Relaxed crystal structures

Hf3Ni4Ge4 (Immm), relaxed in LDA:
{"group": "Immm", "cell": {"a": 3.838, "b": 6.376, "c": 12.646}, "sites": [["Hf", "2a", 0, 0, 0], ["Hf", "4j", 0.5, 0, 0.3726], ["Ni", "8l", 0, 0.3003, 0.3228], ["Ge", "4h", 0, 0.2006, 0.5], ["Ge", "4i", 0, 0, 0.2133]]}
